Relaxed structures from a DFT study of Ag on Rh's site in Rh (Fm-3m)

They can include metastable forms and reference structures, such as a clean host or a free molecule. Learned potentials proposed many of the starting structures, and made any amorphous part.

A periodic cell (AgRh215), relaxed in r2SCAN:
216
Lattice="0 11.4064 11.4064 11.4064 0 11.4064 11.4064 11.4064 0" pbc="T T T"
Ag 0 0 0
Rh 1.931 1.931 0
Rh 3.807 3.807 0
Rh 5.703 5.703 0
Rh 7.599 7.599 0
Rh 9.476 9.476 0
Rh 1.931 0 1.931
Rh 0 1.931 1.931
Rh 3.806 1.904 1.904
Rh 1.904 3.806 1.904
Rh 5.706 3.803 1.902
Rh 3.803 5.706 1.902
Rh 7.603 5.701 1.902
Rh 5.701 7.603 1.902
Rh 9.502 7.6 1.904
Rh 7.6 9.502 1.904
Rh 11.406 9.476 1.931
Rh 9.476 11.406 1.931
Rh 3.807 0 3.807
Rh 1.904 1.904 3.806
Rh 5.706 1.902 3.803
Rh 0 3.807 3.807
Rh 3.803 3.803 3.803
Rh 7.604 3.802 3.802
Rh 1.902 5.706 3.803
Rh 5.703 5.703 3.803
Rh 9.504 5.701 3.803
Rh 3.802 7.604 3.802
Rh 7.604 7.604 3.803
Rh 11.406 7.599 3.807
Rh 5.701 9.504 3.803
Rh 9.502 9.502 3.806
Rh 13.31 9.502 3.806
Rh 7.599 11.406 3.807
Rh 11.406 11.406 3.792
Rh 9.502 13.31 3.806
Rh 5.703 0 5.703
Rh 3.803 1.902 5.706
Rh 7.603 1.902 5.701
Rh 1.902 3.803 5.706
Rh 5.703 3.803 5.703
Rh 9.504 3.803 5.701
Rh 0 5.703 5.703
Rh 3.803 5.703 5.703
Rh 7.604 5.703 5.703
Rh 11.406 5.703 5.703
Rh 1.902 7.603 5.701
Rh 5.703 7.604 5.703
Rh 9.504 7.603 5.706
Rh 13.308 7.603 5.706
Rh 3.803 9.504 5.701
Rh 7.603 9.504 5.706
Rh 11.406 9.506 5.704
Rh 15.21 9.504 5.706
Rh 5.703 11.406 5.703
Rh 9.506 11.406 5.704
Rh 13.307 11.406 5.704
Rh 7.603 13.308 5.706
Rh 11.406 13.307 5.704
Rh 9.504 15.21 5.706
Rh 7.599 0 7.599
Rh 5.701 1.902 7.603
Rh 9.502 1.904 7.6
Rh 3.802 3.802 7.604
Rh 7.604 3.803 7.604
Rh 11.406 3.807 7.599
Rh 1.902 5.701 7.603
Rh 5.703 5.703 7.604
Rh 9.504 5.706 7.603
Rh 13.308 5.706 7.603
Rh 0 7.599 7.599
Rh 3.803 7.604 7.604
Rh 7.604 7.604 7.604
Rh 11.406 7.606 7.606
Rh 15.209 7.604 7.604
Rh 1.904 9.502 7.6
Rh 5.706 9.504 7.603
Rh 9.506 9.506 7.604
Rh 13.307 9.506 7.604
Rh 17.107 9.504 7.603
Rh 3.807 11.406 7.599
Rh 7.606 11.406 7.606
Rh 11.406 11.406 7.605
Rh 15.207 11.406 7.606
Rh 5.706 13.308 7.603
Rh 9.506 13.307 7.604
Rh 13.307 13.307 7.604
Rh 7.604 15.209 7.604
Rh 11.406 15.207 7.606
Rh 9.504 17.107 7.603
Rh 9.476 0 9.476
Rh 7.6 1.904 9.502
Rh 11.406 1.931 9.476
Rh 5.701 3.803 9.504
Rh 9.502 3.806 9.502
Rh 13.31 3.806 9.502
Rh 3.803 5.701 9.504
Rh 7.603 5.706 9.504
Rh 11.406 5.704 9.506
Rh 15.21 5.706 9.504
Rh 1.904 7.6 9.502
Rh 5.706 7.603 9.504
Rh 9.506 7.604 9.506
Rh 13.307 7.604 9.506
Rh 17.107 7.603 9.504
Rh 0 9.476 9.476
Rh 3.806 9.502 9.502
Rh 7.604 9.506 9.506
Rh 11.406 9.506 9.506
Rh 15.208 9.506 9.506
Rh 19.006 9.502 9.502
Rh 1.931 11.406 9.476
Rh 5.704 11.406 9.506
Rh 9.506 11.406 9.506
Rh 13.307 11.406 9.506
Rh 17.109 11.406 9.506
Rh 3.806 13.31 9.502
Rh 7.604 13.307 9.506
Rh 11.406 13.307 9.506
Rh 15.208 13.307 9.506
Rh 5.706 15.21 9.504
Rh 9.506 15.208 9.506
Rh 13.307 15.208 9.506
Rh 7.603 17.107 9.504
Rh 11.406 17.109 9.506
Rh 9.502 19.006 9.502
Rh 9.476 1.931 11.406
Rh 7.599 3.807 11.406
Rh 11.406 3.792 11.406
Rh 5.703 5.703 11.406
Rh 9.506 5.704 11.406
Rh 13.307 5.704 11.406
Rh 3.807 7.599 11.406
Rh 7.606 7.606 11.406
Rh 11.406 7.605 11.406
Rh 15.207 7.606 11.406
Rh 1.931 9.476 11.406
Rh 5.704 9.506 11.406
Rh 9.506 9.506 11.406
Rh 13.307 9.506 11.406
Rh 17.109 9.506 11.406
Rh 3.792 11.406 11.406
Rh 7.605 11.406 11.406
Rh 11.406 11.406 11.406
Rh 15.208 11.406 11.406
Rh 19.021 11.406 11.406
Rh 5.704 13.307 11.406
Rh 9.506 13.307 11.406
Rh 13.307 13.307 11.406
Rh 17.109 13.307 11.406
Rh 7.606 15.207 11.406
Rh 11.406 15.208 11.406
Rh 15.207 15.207 11.406
Rh 9.506 17.109 11.406
Rh 13.307 17.109 11.406
Rh 11.406 19.021 11.406
Rh 9.502 3.806 13.31
Rh 7.603 5.706 13.308
Rh 11.406 5.704 13.307
Rh 5.706 7.603 13.308
Rh 9.506 7.604 13.307
Rh 13.307 7.604 13.307
Rh 3.806 9.502 13.31
Rh 7.604 9.506 13.307
Rh 11.406 9.506 13.307
Rh 15.208 9.506 13.307
Rh 5.704 11.406 13.307
Rh 9.506 11.406 13.307
Rh 13.307 11.406 13.307
Rh 17.109 11.406 13.307
Rh 7.604 13.307 13.307
Rh 11.406 13.307 13.307
Rh 15.208 13.307 13.307
Rh 19.006 13.31 13.31
Rh 9.506 15.208 13.307
Rh 13.307 15.208 13.307
Rh 17.107 15.21 13.308
Rh 11.406 17.109 13.307
Rh 15.21 17.107 13.308
Rh 13.31 19.006 13.31
Rh 9.504 5.706 15.21
Rh 7.604 7.604 15.209
Rh 11.406 7.606 15.207
Rh 5.706 9.504 15.21
Rh 9.506 9.506 15.208
Rh 13.307 9.506 15.208
Rh 7.606 11.406 15.207
Rh 11.406 11.406 15.208
Rh 15.207 11.406 15.207
Rh 9.506 13.307 15.208
Rh 13.307 13.307 15.208
Rh 17.107 13.308 15.21
Rh 11.406 15.207 15.207
Rh 15.209 15.209 15.209
Rh 19.01 15.209 15.209
Rh 13.308 17.107 15.21
Rh 17.11 17.11 15.209
Rh 15.209 19.01 15.209
Rh 9.504 7.603 17.107
Rh 7.603 9.504 17.107
Rh 11.406 9.506 17.109
Rh 9.506 11.406 17.109
Rh 13.307 11.406 17.109
Rh 11.406 13.307 17.109
Rh 15.21 13.308 17.107
Rh 13.308 15.21 17.107
Rh 17.11 15.209 17.11
Rh 15.209 17.11 17.11
Rh 19.01 17.11 17.11
Rh 17.11 19.01 17.11
Rh 9.502 9.502 19.006
Rh 11.406 11.406 19.021
Rh 13.31 13.31 19.006
Rh 15.209 15.209 19.01
Rh 17.11 17.11 19.01
Rh 19.01 19.01 19.01
